Relaxed surfaces of Cu4Te5S (Pmmn)

Miller indices refer to the conventional cell with roughly a = 7.9 Å, b = 8.6 Å, c = 6.7 Å. A slab's termination, or an adsorbate's site, needn't be the most stable one. Unless it was free, the lattice is the bulk crystal's, which may come from another functional.

A (100) slab with O added as an adsorbate (16 Cu, 1 O, 4 S and 20 Te atoms), relaxed in r2SCAN with the first 22 atoms held:
41
Lattice="6.6514 0 0 0 8.7351 0 0 0 30.2853" pbc="T T F"
Te 5.178 0.762 6.051
Te 5.178 3.606 6.051
Cu 3.405 2.184 7.194
Te 5.517 6.551 7.642
Cu 0.125 0.2 7.976
S 1.389 2.184 7.966
Cu 0.125 4.168 7.976
Cu 2.733 2.184 9.789
Te 1.734 5.173 9.784
Cu 4.137 6.551 9.819
Te 1.734 7.93 9.784
Te 5.04 0.813 10.002
Te 5.04 3.555 10.002
S 5.326 6.551 11.76
Cu 6.637 4.56 11.88
Cu 6.637 8.542 11.88
Te 1.423 2.184 11.992
Cu 3.954 6.551 13.541
Te 1.666 5.168 13.823
Te 1.666 7.934 13.823
Te 4.985 0.801 13.962
Te 4.985 3.567 13.962
Cu 2.722 2.184 14.217
Te 5.217 6.55 15.812
Cu 0.024 0.151 15.918
S 1.292 2.185 15.948
Cu 0.026 4.216 15.92
Cu 2.235 2.184 17.886
Te 1.606 5.164 17.888
Te 1.607 7.943 17.882
Te 4.996 0.805 18
Te 4.994 3.561 17.999
Cu 3.887 6.547 18.005
O 2.264 2.186 19.738
Cu 6.435 4.611 19.908
S 5.161 6.552 19.869
Cu 6.439 8.493 19.906
Cu 3.131 6.54 20.631
Te 0.633 2.186 20.73
Te 1.381 5.128 21.848
Te 1.388 7.975 21.841

A (100) slab with O added as an adsorbate (16 Cu, 1 O, 4 S and 20 Te atoms), relaxed in r2SCAN with the first 22 atoms held:
41
Lattice="6.6514 0 0 0 8.7351 0 0 0 30.2853" pbc="T T F"
Te 5.178 0.762 6.051
Te 5.178 3.606 6.051
Cu 3.405 2.184 7.194
Te 5.517 6.551 7.642
Cu 0.125 0.2 7.976
S 1.389 2.184 7.966
Cu 0.125 4.168 7.976
Cu 2.733 2.184 9.789
Te 1.734 5.173 9.784
Cu 4.137 6.551 9.819
Te 1.734 7.93 9.784
Te 5.04 0.813 10.002
Te 5.04 3.555 10.002
S 5.326 6.551 11.76
Cu 6.637 4.56 11.88
Cu 6.637 8.542 11.88
Te 1.423 2.184 11.992
Cu 3.954 6.551 13.541
Te 1.666 5.168 13.823
Te 1.666 7.934 13.823
Te 4.985 0.801 13.962
Te 4.985 3.567 13.962
Cu 2.706 2.194 14.242
Te 5.25 6.544 15.792
Cu 0.032 0.169 15.906
Cu 0.022 4.19 15.916
S 1.307 2.181 15.997
Te 1.658 5.148 17.824
Te 1.676 7.919 17.803
Cu 2.598 2.186 17.852
Te 4.939 0.786 17.985
Cu 3.971 6.493 18.009
Te 4.972 3.554 18.053
S 5.291 6.524 19.844
Cu 6.55 8.457 19.801
Cu 6.641 4.611 19.892
Te 1.05 2.105 19.962
Cu 3.271 6.566 20.608
O 2.205 1.608 21.38
Te 1.568 8.074 21.734
Te 1.507 5.216 21.858

A (100) slab with OH added as an adsorbate (16 Cu, 1 H, 1 O, 4 S and 20 Te atoms), relaxed in r2SCAN with the first 22 atoms held:
42
Lattice="6.6514 0 0 0 8.7351 0 0 0 30.2853" pbc="T T F"
Te 5.178 0.762 6.051
Te 5.178 3.606 6.051
Cu 3.405 2.184 7.194
Te 5.517 6.551 7.642
Cu 0.125 0.2 7.976
S 1.389 2.184 7.966
Cu 0.125 4.168 7.976
Cu 2.733 2.184 9.789
Te 1.734 5.173 9.784
Cu 4.137 6.551 9.819
Te 1.734 7.93 9.784
Te 5.04 0.813 10.002
Te 5.04 3.555 10.002
S 5.326 6.551 11.76
Cu 6.637 4.56 11.88
Cu 6.637 8.542 11.88
Te 1.423 2.184 11.992
Cu 3.954 6.551 13.541
Te 1.666 5.168 13.823
Te 1.666 7.934 13.823
Te 4.985 0.801 13.962
Te 4.985 3.567 13.962
Cu 2.701 2.185 14.24
Te 5.238 6.551 15.801
Cu 0.014 0.18 15.913
Cu 0.016 4.186 15.914
S 1.305 2.184 16.001
Te 1.665 5.182 17.778
Te 1.663 7.925 17.779
Cu 2.577 2.184 17.871
Cu 3.981 6.548 18.044
Te 4.951 0.793 18.068
Te 4.954 3.574 18.069
Te 0.991 2.186 19.939
Cu 0.02 4.656 19.871
S 5.339 6.555 19.856
Cu 0.018 8.455 19.872
Cu 3.363 6.553 20.703
H 3.207 2.183 21.067
O 2.317 2.175 21.444
Te 1.563 5.18 21.874
Te 1.562 7.925 21.873

A (100) slab (16 Cu, 4 S and 20 Te atoms), relaxed in r2SCAN with the first 22 atoms held:
40
Lattice="6.6514 0 0 0 8.7351 0 0 0 30.2853" pbc="T T F"
Te 5.178 0.762 6.051
Te 5.178 3.606 6.051
Cu 3.405 2.184 7.194
Te 5.517 6.551 7.642
Cu 0.125 0.2 7.976
S 1.389 2.184 7.966
Cu 0.125 4.168 7.976
Cu 2.733 2.184 9.789
Te 1.734 5.173 9.784
Cu 4.137 6.551 9.819
Te 1.734 7.93 9.784
Te 5.04 0.813 10.002
Te 5.04 3.555 10.002
S 5.326 6.551 11.76
Cu 6.637 4.56 11.88
Cu 6.637 8.542 11.88
Te 1.423 2.184 11.992
Cu 3.954 6.551 13.541
Te 1.666 5.168 13.823
Te 1.666 7.934 13.823
Te 4.985 0.801 13.962
Te 4.985 3.567 13.962
Cu 2.694 2.18 14.243
Te 5.235 6.555 15.791
Cu 0.026 0.19 15.908
Cu 0.027 4.178 15.908
S 1.331 2.182 16.027
Te 1.632 5.179 17.79
Te 1.62 7.918 17.793
Te 4.93 0.809 17.996
Cu 2.533 2.157 17.963
Te 4.935 3.569 17.999
Cu 3.937 6.57 17.997
Cu 6.548 4.571 19.813
S 5.282 6.554 19.817
Cu 6.536 8.539 19.814
Te 1.149 2.181 20.134
Cu 3.264 6.547 20.59
Te 1.489 5.139 21.745
Te 1.488 7.972 21.738
